Relaxed structures: In0.5625Al0.3125Ga0.125As/In0.75Al0.25P on InP(001)

Each layer is strained to the substrate's lattice, and an alloy is one quasirandom cell.

A superlattice of the two layers (Al11As24Ga4In33P24), relaxed in r2SCAN:
96
Lattice="8.3226 0 0 0 8.3226 0 0 0 34.6745" pbc="T T T"
Ga 4.2 4.165 0.805
In 8.281 4.167 0.83
In 4.2 8.318 0.828
In 8.273 8.318 0.795
As 2.191 4.174 2.189
As 2.067 8.306 2.296
As 6.127 4.173 2.354
As 6.245 8.317 2.464
In 2.116 2.113 3.763
Ga 6.202 2.114 3.761
In 2.12 6.205 3.812
Al 6.207 6.215 3.783
As 8.223 2.191 5.157
As 8.207 6.131 5.201
As 4.258 2.08 5.272
As 4.284 6.243 5.316
Al 4.212 0.018 6.64
In 8.265 0.018 6.632
Al 4.21 4.144 6.631
Al 8.268 4.142 6.625
As 2.078 4.154 7.891
As 2.187 0 8.006
As 6.24 4.058 8.036
As 6.124 0.101 8.155
In 2.118 2.115 9.542
Al 6.211 2.118 9.547
In 2.124 6.2 9.535
In 6.213 6.205 9.539
As 8.214 2.075 10.943
As 8.319 6.255 11.04
As 4.276 2.195 11.059
As 4.181 6.133 11.154
In 8.265 4.137 12.542
In 4.217 0.027 12.552
In 8.252 0.032 12.577
Ga 4.219 4.139 12.57
As 2.172 4.136 13.903
As 2.087 0.018 14.027
As 6.153 4.161 14.119
As 6.215 0.008 14.244
In 2.116 2.12 15.536
In 2.118 6.197 15.497
Al 6.207 6.21 15.539
Ga 6.201 2.122 15.552
As 8.23 2.101 16.937
As 8.235 6.221 16.912
As 4.252 2.191 17.046
As 4.253 6.131 17.019
Al 4.192 4.17 18.502
In 8.297 4.169 18.522
In 4.185 8.314 18.467
In 8.293 8.316 18.477
P 2.203 4.172 19.834
P 6.121 4.169 19.89
P 2.093 8.307 19.902
P 6.226 8.313 19.957
In 2.145 2.092 21.332
In 6.18 2.093 21.367
In 2.148 6.226 21.38
In 6.183 6.226 21.389
P 0.008 2.089 22.704
P 8.319 6.234 22.755
P 4.154 2.078 22.919
P 4.176 6.243 22.967
Al 4.175 0.021 24.192
In 8.303 0.022 24.179
Al 4.176 4.14 24.183
In 8.303 4.14 24.176
P 2.191 0.002 25.493
P 2.182 4.159 25.466
P 6.124 0.104 25.579
P 6.136 4.057 25.553
In 2.136 2.094 26.936
Al 6.187 2.096 26.933
In 2.141 6.227 26.932
In 6.186 6.228 26.931
P 8.222 2.072 28.209
P 0.004 6.253 28.303
P 4.266 2.18 28.369
P 4.162 6.144 28.466
In 8.309 0.026 29.746
Al 4.178 4.14 29.749
In 8.311 4.138 29.708
In 4.175 0.024 29.765
P 2.178 4.137 31.071
P 6.148 4.156 31.083
P 2.086 0.018 31.207
P 6.238 0.004 31.222
In 2.118 2.122 32.639
In 6.211 2.124 32.611
In 2.118 6.197 32.602
In 6.213 6.197 32.599
P 8.308 2.101 34.037
P 8.314 6.222 34.015
P 4.184 2.18 34.148
P 4.18 6.143 34.126
